Relaxed structures from a DFT study of Sb on Al's site at the 1/2⟨110⟩ edge dislocation in Al (Fm-3m)

They can include metastable forms and reference structures, such as a clean host or a free molecule. Learned potentials proposed many of the starting structures, and made any amorphous part.

The defect in the dipole's cell (Al743Sb), relaxed in PBEsol with the first 502 atoms held:
744
Lattice="44.2214 0 0 0.0733 27.8419 2.4589 0 0 9.8355" pbc="T T T"
Al 5.705 1.381 0.748
Al 17.616 1.38 0.744
Al 8.663 1.494 0.717
Al 11.652 1.538 0.703
Al 14.649 1.497 0.713
Al 26.454 0.918 0.82
Al 23.516 1.069 0.798
Al 2.763 1.239 0.775
Al 20.571 1.227 0.774
Al 23.913 7.932 0.781
Al 21.132 8.079 0.795
Al 18.395 8.247 0.841
Al 4.997 8.258 0.827
Al 7.69 8.405 0.917
Al 15.707 8.394 0.939
Al 10.361 8.413 1.019
Al 13.035 8.398 1.031
Al 7.086 3.719 1.524
Al 16.238 3.718 1.517
Al 10.112 3.793 1.476
Al 13.195 3.79 1.47
Al 25.085 3.265 1.61
Al 22.164 3.411 1.589
Al 4.118 3.578 1.564
Al 19.221 3.568 1.561
Al 25.406 10.202 1.598
Al 22.637 10.352 1.61
Al 3.505 10.539 1.625
Al 19.889 10.521 1.634
Al 28.343 17.11 1.567
Al 25.61 17.272 1.602
Al 22.864 17.443 1.628
Al 0.529 17.454 1.637
Al 3.306 17.599 1.646
Al 20.097 17.596 1.641
Al 6.101 17.719 1.649
Al 17.312 17.719 1.646
Al 8.904 17.8 1.65
Al 11.71 17.828 1.65
Al 14.514 17.8 1.649
Al 6.241 10.697 1.658
Al 17.155 10.689 1.668
Al 8.977 10.79 1.696
Al 11.7 10.8 1.716
Al 14.421 10.78 1.704
Al 11.655 6.036 2.095
Al 8.524 6.027 2.199
Al 14.783 6.018 2.173
Al 32.456 19.421 2.204
Al 35.13 19.397 2.23
Al 5.454 5.922 2.335
Al 17.883 5.912 2.322
Al 29.784 19.413 2.287
Al 37.802 19.424 2.337
Al 23.745 5.62 2.411
Al 20.845 5.761 2.386
Al 24.095 12.63 2.425
Al 21.346 12.799 2.448
Al 27.1 19.546 2.389
Al 40.5 19.578 2.42
Al 24.37 19.717 2.442
Al 1.468 26.739 2.443
Al 22.008 26.727 2.445
Al 4.394 26.88 2.424
Al 19.069 26.879 2.423
Al 7.321 27.003 2.404
Al 16.133 27.007 2.401
Al 4.802 12.976 2.467
Al 18.598 12.964 2.473
Al 7.563 13.094 2.491
Al 10.326 13.146 2.512
Al 13.083 13.143 2.515
Al 15.841 13.085 2.497
Al 43.249 19.729 2.456
Al 1.818 19.867 2.466
Al 21.592 19.866 2.459
Al 4.633 19.992 2.464
Al 18.784 19.995 2.46
Al 7.463 20.091 2.46
Al 10.297 20.148 2.455
Al 13.13 20.15 2.454
Al 15.961 20.096 2.456
Al 27.911 26.417 2.5
Al 24.955 26.569 2.469
Al 22.045 1.147 3.245
Al 4.233 1.311 3.221
Al 19.095 1.305 3.219
Al 7.181 1.444 3.191
Al 16.135 1.446 3.186
Al 10.153 1.526 3.166
Al 13.155 1.528 3.164
Al 22.517 8.003 3.244
Al 25.527 14.91 3.235
Al 24.986 0.992 3.268
Al 19.757 8.16 3.271
Al 6.349 8.34 3.325
Al 17.047 8.333 3.343
Al 22.78 15.08 3.26
Al 20.027 15.244 3.281
Al 3.373 15.255 3.282
Al 6.145 15.385 3.292
Al 17.263 15.379 3.293
Al 8.927 15.467 3.3
Al 11.709 15.494 3.305
Al 14.488 15.464 3.302
Al 26.151 21.96 3.344
Al 41.551 21.98 3.324
Al 0.233 22.114 3.297
Al 23.22 22.108 3.301
Al 3.112 22.243 3.283
Al 20.329 22.245 3.282
Al 5.983 22.359 3.272
Al 8.851 22.444 3.263
Al 14.583 22.448 3.261
Al 17.453 22.364 3.269
Al 11.717 22.477 3.258
Al 9.027 8.428 3.433
Al 38.572 21.845 3.403
Al 11.697 8.394 3.499
Al 14.37 8.41 3.452
Al 29.195 21.825 3.464
Al 32.335 21.783 3.596
Al 35.453 21.777 3.557
Al 11.652 3.796 3.923
Al 20.697 3.488 4.035
Al 17.735 3.647 4
Al 5.596 3.651 4.005
Al 8.59 3.769 3.958
Al 14.726 3.768 3.95
Al 29.711 17.058 4.007
Al 26.977 17.185 4.044
Al 23.627 3.337 4.059
Al 24.019 10.274 4.062
Al 21.261 10.434 4.079
Al 4.874 10.62 4.099
Al 18.521 10.609 4.109
Al 15.787 10.747 4.146
Al 7.609 10.757 4.136
Al 24.239 17.359 4.075
Al 43.371 17.377 4.088
Al 1.915 17.529 4.102
Al 21.483 17.522 4.095
Al 4.702 17.663 4.107
Al 18.706 17.662 4.103
Al 7.502 17.765 4.108
Al 10.307 17.821 4.109
Al 13.113 17.821 4.108
Al 15.914 17.766 4.107
Al 39.931 24.183 4.148
Al 24.828 24.307 4.126
Al 42.873 24.327 4.119
Al 1.567 24.467 4.101
Al 21.895 24.46 4.102
Al 4.472 24.598 4.084
Al 18.979 24.6 4.082
Al 7.372 24.71 4.068
Al 16.072 24.715 4.065
Al 10.271 24.779 4.057
Al 13.17 24.782 4.056
Al 10.341 10.801 4.169
Al 13.059 10.794 4.173
Al 30.812 24.04 4.214
Al 33.891 24.019 4.233
Al 27.795 24.149 4.164
Al 36.945 24.056 4.194
Al 10.096 6.039 4.586
Al 13.213 6.032 4.57
Al 6.968 5.985 4.738
Al 16.353 5.978 4.715
Al 31.12 19.407 4.694
Al 33.794 19.418 4.661
Al 36.464 19.389 4.739
Al 19.376 5.836 4.822
Al 3.973 5.853 4.828
Al 28.445 19.463 4.802
Al 39.144 19.496 4.844
Al 11.724 27.094 4.846
Al 25.187 5.554 4.878
Al 22.299 5.689 4.859
Al 25.473 12.552 4.875
Al 22.72 12.714 4.894
Al 3.424 12.899 4.914
Al 19.973 12.884 4.919
Al 6.181 13.042 4.938
Al 17.221 13.032 4.944
Al 25.742 19.634 4.881
Al 41.868 19.656 4.902
Al 0.419 19.799 4.922
Al 22.986 19.793 4.912
Al 3.223 19.931 4.925
Al 20.191 19.933 4.919
Al 6.047 20.046 4.921
Al 17.374 20.05 4.917
Al 8.88 20.126 4.916
Al 14.546 20.129 4.914
Al 11.713 20.156 4.913
Al 26.432 26.49 4.943
Al 23.481 26.648 4.915
Al 44.226 26.667 4.911
Al 2.931 26.811 4.892
Al 20.538 26.804 4.893
Al 5.857 26.946 4.872
Al 17.601 26.947 4.871
Al 8.787 27.05 4.854
Al 14.664 27.054 4.852
Al 8.945 13.128 4.961
Al 14.462 13.121 4.967
Al 11.705 13.151 4.976
Al 29.393 26.355 4.975
Al 8.663 1.494 5.635
Al 11.652 1.538 5.621
Al 14.649 1.497 5.631
Al 26.454 0.919 5.738
Al 23.516 1.069 5.716
Al 2.763 1.239 5.692
Al 20.571 1.227 5.692
Al 5.705 1.381 5.666
Al 17.616 1.38 5.662
Al 23.913 7.932 5.698
Al 21.132 8.079 5.712
Al 4.997 8.258 5.745
Al 26.903 14.833 5.681
Al 24.154 14.994 5.707
Al 1.99 15.178 5.734
Al 21.405 15.164 5.73
Al 4.758 15.325 5.746
Al 18.647 15.317 5.747
Al 1.674 22.179 5.749
Al 21.772 22.178 5.749
Al 4.548 22.304 5.736
Al 18.89 22.308 5.734
Al 7.418 22.407 5.726
Al 16.018 22.412 5.723
Al 10.284 22.468 5.719
Al 13.15 22.47 5.718
Al 18.395 8.247 5.759
Al 7.69 8.405 5.835
Al 7.536 15.433 5.756
Al 15.876 15.428 5.757
Al 10.318 15.488 5.762
Al 13.099 15.486 5.763
Al 27.652 21.885 5.85
Al 40.076 21.911 5.812
Al 24.678 22.036 5.776
Al 43.008 22.048 5.767
Al 10.361 8.413 5.937
Al 13.035 8.397 5.948
Al 15.707 8.394 5.856
Al 37.025 21.797 5.938
Al 30.769 21.792 6.005
Al 33.892 21.778 6.059
Al 7.086 3.719 6.442
Al 16.238 3.718 6.435
Al 10.112 3.792 6.393
Al 13.195 3.789 6.388
Al 25.085 3.265 6.528
Al 22.164 3.411 6.507
Al 4.118 3.578 6.481
Al 19.221 3.568 6.479
Al 25.406 10.202 6.516
Al 22.637 10.352 6.528
Al 3.505 10.539 6.543
Al 28.343 17.11 6.485
Al 25.61 17.272 6.52
Al 22.864 17.443 6.545
Al 20.435 24.532 6.55
Al 5.922 24.658 6.534
Al 17.525 24.662 6.532
Al 8.822 24.752 6.52
Al 11.72 24.79 6.514
Al 14.621 24.756 6.518
Al 19.889 10.521 6.552
Al 6.241 10.697 6.576
Al 17.155 10.689 6.586
Al 8.977 10.79 6.614
Al 11.7 10.8 6.634
Al 14.421 10.78 6.622
Al 0.529 17.454 6.555
Al 3.306 17.599 6.564
Al 20.097 17.596 6.559
Al 6.101 17.719 6.567
Al 17.312 17.719 6.564
Al 8.904 17.8 6.567
Al 11.71 17.828 6.567
Al 14.514 17.8 6.566
Al 29.296 24.082 6.648
Al 38.444 24.113 6.628
Al 26.307 24.227 6.601
Al 41.407 24.255 6.591
Al 0.112 24.398 6.568
Al 23.359 24.385 6.572
Al 3.02 24.534 6.551
Al 32.348 24.023 6.691
Al 35.428 24.026 6.677
Al 11.655 6.036 7.013
Al 8.525 6.027 7.116
Al 14.782 6.018 7.09
Al 32.456 19.421 7.122
Al 35.13 19.397 7.148
Al 17.883 5.912 7.24
Al 29.784 19.413 7.205
Al 23.745 5.62 7.328
Al 20.845 5.761 7.304
Al 5.454 5.922 7.253
Al 24.095 12.63 7.343
Al 37.801 19.424 7.254
Al 27.1 19.546 7.307
Al 40.499 19.578 7.338
Al 4.394 26.88 7.342
Al 19.069 26.879 7.341
Al 7.321 27.003 7.321
Al 16.133 27.007 7.319
Al 10.255 27.081 7.307
Al 13.195 27.084 7.307
Al 21.346 12.799 7.365
Al 4.802 12.976 7.385
Al 18.598 12.964 7.391
Al 7.563 13.094 7.408
Al 10.326 13.146 7.43
Al 13.083 13.143 7.433
Al 15.841 13.085 7.415
Al 24.37 19.717 7.36
Al 43.249 19.729 7.374
Al 1.818 19.867 7.383
Al 21.592 19.866 7.376
Al 4.633 19.992 7.382
Al 18.784 19.995 7.377
Al 7.463 20.091 7.377
Al 10.297 20.148 7.373
Al 13.13 20.15 7.372
Al 15.961 20.096 7.374
Al 27.911 26.417 7.418
Al 24.955 26.569 7.387
Al 1.468 26.739 7.361
Al 22.008 26.727 7.363
Al 4.233 1.311 8.139
Al 19.095 1.305 8.136
Al 7.181 1.444 8.108
Al 16.135 1.446 8.104
Al 10.153 1.526 8.083
Al 13.154 1.528 8.081
Al 24.986 0.992 8.185
Al 22.045 1.147 8.163
Al 22.518 8.003 8.161
Al 19.757 8.159 8.188
Al 6.349 8.34 8.242
Al 25.527 14.91 8.153
Al 22.78 15.08 8.178
Al 20.027 15.244 8.198
Al 3.373 15.255 8.199
Al 6.145 15.385 8.21
Al 17.263 15.379 8.211
Al 8.927 15.467 8.218
Al 11.709 15.494 8.223
Al 14.488 15.464 8.22
Al 41.551 21.98 8.242
Al 0.233 22.114 8.215
Al 23.22 22.108 8.219
Al 3.112 22.243 8.201
Al 20.329 22.245 8.2
Al 5.983 22.359 8.19
Al 8.851 22.444 8.18
Al 14.583 22.448 8.178
Al 17.453 22.364 8.187
Al 11.717 22.477 8.176
Al 17.047 8.334 8.26
Al 38.571 21.845 8.321
Al 26.151 21.96 8.262
Al 9.026 8.428 8.35
Al 11.697 8.394 8.416
Al 14.37 8.41 8.369
Al 29.195 21.825 8.382
Al 32.335 21.783 8.514
Al 35.454 21.777 8.475
Al 11.652 3.796 8.841
Al 17.735 3.647 8.917
Al 5.597 3.651 8.922
Al 8.59 3.769 8.875
Al 14.726 3.768 8.867
Al 29.711 17.058 8.924
Al 23.627 3.337 8.976
Al 20.697 3.488 8.953
Al 24.019 10.274 8.979
Al 21.261 10.434 8.996
Al 4.874 10.62 9.017
Al 18.522 10.609 9.026
Al 26.977 17.185 8.961
Al 24.239 17.359 8.993
Al 43.371 17.377 9.005
Al 1.915 17.529 9.019
Al 21.483 17.522 9.012
Al 4.702 17.663 9.024
Al 18.706 17.662 9.021
Al 7.502 17.765 9.025
Al 10.307 17.821 9.026
Al 13.113 17.821 9.025
Al 15.914 17.766 9.024
Al 24.828 24.307 9.044
Al 42.874 24.327 9.037
Al 1.567 24.467 9.018
Al 21.895 24.46 9.019
Al 4.472 24.598 9.001
Al 18.979 24.6 8.999
Al 7.372 24.71 8.985
Al 16.072 24.715 8.983
Al 10.271 24.779 8.975
Al 13.17 24.782 8.974
Al 15.787 10.747 9.063
Al 7.609 10.757 9.053
Al 10.341 10.801 9.086
Al 13.059 10.794 9.09
Al 30.812 24.04 9.132
Al 27.795 24.149 9.081
Al 36.945 24.057 9.111
Al 39.931 24.182 9.066
Al 33.891 24.019 9.151
Al 10.095 6.039 9.503
Al 13.213 6.032 9.488
Al 16.352 5.978 9.631
Al 31.12 19.407 9.612
Al 33.794 19.418 9.578
Al 19.376 5.836 9.739
Al 3.973 5.853 9.745
Al 6.968 5.985 9.654
Al 36.464 19.389 9.656
Al 28.445 19.463 9.719
Al 25.187 5.554 9.795
Al 22.299 5.689 9.777
Al 25.473 12.552 9.792
Al 22.72 12.714 9.812
Al 3.424 12.899 9.832
Al 19.973 12.884 9.837
Al 39.145 19.496 9.761
Al 25.742 19.634 9.798
Al 41.868 19.656 9.819
Al 0.419 19.799 9.839
Al 22.986 19.793 9.829
Al 3.223 19.932 9.842
Al 20.191 19.933 9.836
Al 6.047 20.046 9.838
Al 17.374 20.05 9.834
Al 8.88 20.126 9.833
Al 14.546 20.129 9.831
Al 11.713 20.156 9.83
Al 23.481 26.648 9.833
Al 44.226 26.667 9.828
Al 2.931 26.811 9.81
Al 20.538 26.804 9.81
Al 5.857 26.946 9.79
Al 17.601 26.948 9.788
Al 8.787 27.05 9.771
Al 11.724 27.094 9.764
Al 14.664 27.054 9.77
Al 6.181 13.042 9.855
Al 17.221 13.032 9.861
Al 8.945 13.128 9.878
Al 14.462 13.122 9.884
Al 11.705 13.151 9.893
Al 29.393 26.355 9.893
Al 26.432 26.49 9.86
Al 26.903 14.833 10.599
Al 24.154 14.994 10.624
Al 21.405 15.164 10.648
Al 7.418 22.407 10.643
Al 16.018 22.412 10.64
Al 10.284 22.468 10.636
Al 13.15 22.47 10.635
Al 1.99 15.178 10.651
Al 4.758 15.325 10.664
Al 18.647 15.317 10.664
Al 7.536 15.433 10.673
Al 15.876 15.428 10.674
Al 10.318 15.488 10.68
Al 13.099 15.486 10.681
Al 40.076 21.911 10.729
Al 24.677 22.036 10.693
Al 43.008 22.048 10.684
Al 1.674 22.179 10.666
Al 21.772 22.178 10.667
Al 4.548 22.304 10.654
Al 18.89 22.308 10.651
Al 27.652 21.885 10.767
Al 30.769 21.792 10.922
Al 37.025 21.797 10.855
Al 33.892 21.778 10.976
Al 17.525 24.662 11.449
Al 8.822 24.751 11.437
Al 11.72 24.79 11.431
Al 14.621 24.756 11.435
Al 38.444 24.113 11.545
Al 26.307 24.227 11.519
Al 41.407 24.255 11.508
Al 0.112 24.398 11.485
Al 23.359 24.385 11.489
Al 3.02 24.534 11.468
Al 20.435 24.532 11.468
Al 5.922 24.658 11.452
Al 32.348 24.023 11.608
Al 35.428 24.026 11.594
Al 29.296 24.082 11.565
Al 10.255 27.081 12.225
Al 13.195 27.084 12.224
Al 35.162 7.673 0.71
Al 38.097 7.74 0.706
Al 32.32 0.714 0.85
Al 29.386 0.792 0.841
Al 38.206 0.814 0.835
Al 41.14 0.941 0.811
Al 44.059 1.091 0.794
Al 29.535 7.712 0.782
Al 32.351 7.658 0.783
Al 26.718 7.806 0.78
Al 40.904 7.837 0.774
Al 43.702 7.967 0.773
Al 2.259 8.105 0.786
Al 35.266 0.729 0.851
Al 36.602 10.103 1.533
Al 31.075 17.032 1.531
Al 33.795 17.019 1.521
Al 36.521 17.036 1.545
Al 30.887 3.043 1.641
Al 33.776 2.996 1.639
Al 36.698 3.048 1.639
Al 27.989 3.137 1.627
Al 39.622 3.142 1.615
Al 42.51 3.292 1.605
Al 1.193 3.434 1.587
Al 30.989 10.011 1.592
Al 33.802 9.984 1.593
Al 28.19 10.086 1.592
Al 39.402 10.108 1.592
Al 42.203 10.237 1.596
Al 0.755 10.383 1.604
Al 39.258 17.14 1.584
Al 41.996 17.298 1.617
Al 32.337 5.329 2.436
Al 35.172 5.269 2.416
Al 38.152 5.343 2.407
Al 29.484 5.39 2.435
Al 26.621 5.492 2.425
Al 40.992 5.518 2.416
Al 43.854 5.65 2.407
Al 2.517 5.784 2.388
Al 32.404 12.329 2.392
Al 29.624 12.38 2.398
Al 35.183 12.36 2.388
Al 37.972 12.421 2.396
Al 26.853 12.483 2.409
Al 40.748 12.511 2.41
Al 43.515 12.661 2.425
Al 2.049 12.82 2.445
Al 30.878 26.305 2.528
Al 33.879 26.274 2.537
Al 36.865 26.328 2.521
Al 39.822 26.448 2.488
Al 42.763 26.591 2.462
Al 1.299 1.165 3.244
Al 30.928 7.68 3.244
Al 33.699 7.655 3.245
Sb 36.628 7.688 3.237
Al 28.121 7.754 3.241
Al 39.558 7.793 3.239
Al 25.312 7.866 3.239
Al 42.32 7.902 3.234
Al 0.879 8.035 3.237
Al 31.038 14.689 3.187
Al 33.792 14.676 3.178
Al 36.556 14.71 3.195
Al 28.279 14.769 3.21
Al 39.324 14.799 3.219
Al 42.079 14.939 3.245
Al 30.857 0.749 3.309
Al 33.793 0.712 3.315
Al 36.737 0.764 3.305
Al 27.921 0.85 3.29
Al 39.672 0.875 3.287
Al 42.594 1.02 3.265
Al 3.636 8.179 3.26
Al 0.612 15.099 3.266
Al 2.652 3.505 4.036
Al 32.436 17.024 3.981
Al 35.155 17.02 3.989
Al 37.89 17.076 4.024
Al 32.345 3.027 4.105
Al 35.241 3.015 4.107
Al 29.441 3.086 4.095
Al 38.152 3.093 4.094
Al 26.539 3.198 4.078
Al 41.05 3.232 4.074
Al 43.957 3.364 4.056
Al 29.582 10.045 4.051
Al 32.374 10.002 4.052
Al 26.794 10.14 4.053
Al 35.16 10.082 4.065
Al 38.047 10.14 4.064
Al 40.827 10.182 4.055
Al 43.599 10.31 4.058
Al 2.135 10.46 4.072
Al 40.625 17.22 4.061
Al 33.801 5.34 4.897
Al 28.057 5.437 4.891
Al 30.925 5.359 4.896
Al 39.524 5.473 4.881
Al 42.408 5.587 4.872
Al 1.068 5.716 4.859
Al 28.236 12.426 4.863
Al 31.008 12.352 4.854
Al 33.78 12.353 4.856
Al 36.577 12.387 4.857
Al 39.371 12.472 4.868
Al 42.137 12.588 4.878
Al 0.673 12.74 4.894
Al 41.295 26.518 4.934
Al 36.661 5.298 4.957
Al 32.375 26.278 4.995
Al 35.376 26.291 4.992
Al 38.347 26.381 4.965
Al 32.413 14.681 5.642
Al 35.173 14.687 5.646
Al 41.131 0.95 5.733
Al 44.057 1.093 5.712
Al 29.535 7.711 5.703
Al 32.353 7.667 5.705
Al 26.719 7.806 5.698
Al 40.903 7.845 5.696
Al 43.703 7.966 5.694
Al 2.259 8.104 5.704
Al 29.658 14.722 5.657
Al 37.941 14.746 5.668
Al 40.704 14.869 5.694
Al 43.456 15.02 5.716
Al 32.326 0.723 5.772
Al 35.266 0.73 5.773
Al 29.388 0.793 5.758
Al 38.205 0.817 5.758
Al 35.167 7.666 5.775
Al 38.097 7.734 5.77
Al 31.075 17.034 6.449
Al 33.795 17.02 6.441
Al 27.992 3.138 6.546
Al 39.598 3.17 6.541
Al 42.503 3.297 6.52
Al 1.19 3.434 6.505
Al 30.982 10.015 6.511
Al 33.779 10 6.509
Al 36.602 10.021 6.487
Al 28.189 10.085 6.511
Al 39.424 10.123 6.511
Al 42.209 10.24 6.515
Al 0.756 10.382 6.523
Al 36.521 17.037 6.464
Al 39.258 17.141 6.503
Al 41.996 17.299 6.535
Al 30.893 3.048 6.557
Al 33.796 3.023 6.564
Al 36.697 3.046 6.578
Al 26.622 5.492 7.343
Al 40.974 5.524 7.331
Al 43.849 5.651 7.324
Al 2.515 5.784 7.306
Al 32.4 12.334 7.313
Al 35.184 12.339 7.304
Al 29.624 12.38 7.318
Al 37.97 12.402 7.311
Al 26.853 12.483 7.327
Al 40.75 12.516 7.331
Al 43.514 12.661 7.344
Al 32.355 5.337 7.351
Al 35.225 5.34 7.383
Al 29.49 5.392 7.353
Al 38.102 5.411 7.375
Al 2.049 12.82 7.362
Al 30.879 26.307 7.447
Al 36.865 26.329 7.44
Al 39.822 26.448 7.408
Al 42.762 26.593 7.381
Al 33.878 26.274 7.456
Al 31.038 14.69 8.106
Al 33.795 14.669 8.098
Al 36.557 14.708 8.109
Al 28.279 14.769 8.128
Al 39.322 14.794 8.138
Al 30.855 0.749 8.224
Al 33.797 0.718 8.231
Al 36.736 0.764 8.229
Al 27.921 0.85 8.207
Al 39.668 0.882 8.202
Al 42.596 1.02 8.179
Al 1.299 1.165 8.161
Al 30.947 7.68 8.161
Al 33.762 7.659 8.16
Al 36.631 7.697 8.16
Al 28.127 7.754 8.159
Al 39.497 7.784 8.155
Al 25.313 7.866 8.156
Al 42.301 7.901 8.151
Al 0.873 8.034 8.155
Al 3.635 8.179 8.178
Al 42.079 14.939 8.164
Al 0.612 15.099 8.184
Al 35.195 10.008 8.942
Al 38.008 10.073 8.942
Al 32.437 17.021 8.899
Al 35.155 17.019 8.907
Al 37.89 17.075 8.942
Al 32.34 3.021 9.017
Al 35.244 3.034 9.03
Al 29.442 3.086 9.011
Al 38.149 3.112 9.017
Al 26.538 3.198 8.996
Al 41.057 3.225 8.985
Al 43.957 3.363 8.972
Al 2.652 3.505 8.953
Al 29.587 10.043 8.969
Al 32.388 9.995 8.972
Al 26.796 10.139 8.972
Al 40.811 10.173 8.973
Al 43.593 10.308 8.975
Al 2.133 10.459 8.99
Al 40.625 17.217 8.979
Al 33.772 5.325 9.812
Al 28.056 5.437 9.807
Al 30.917 5.355 9.812
Al 36.663 5.382 9.834
Al 39.557 5.458 9.798
Al 42.416 5.584 9.787
Al 1.069 5.717 9.775
Al 31.013 12.347 9.774
Al 33.794 12.324 9.769
Al 28.238 12.425 9.78
Al 36.577 12.381 9.754
Al 39.36 12.449 9.782
Al 42.132 12.583 9.796
Al 0.67 12.739 9.811
Al 32.377 26.281 9.913
Al 35.377 26.292 9.91
Al 38.346 26.383 9.883
Al 41.293 26.521 9.851
Al 29.659 14.721 10.575
Al 32.417 14.673 10.557
Al 35.173 14.682 10.559
Al 37.94 14.743 10.581
Al 40.701 14.862 10.609
Al 43.455 15.019 10.633
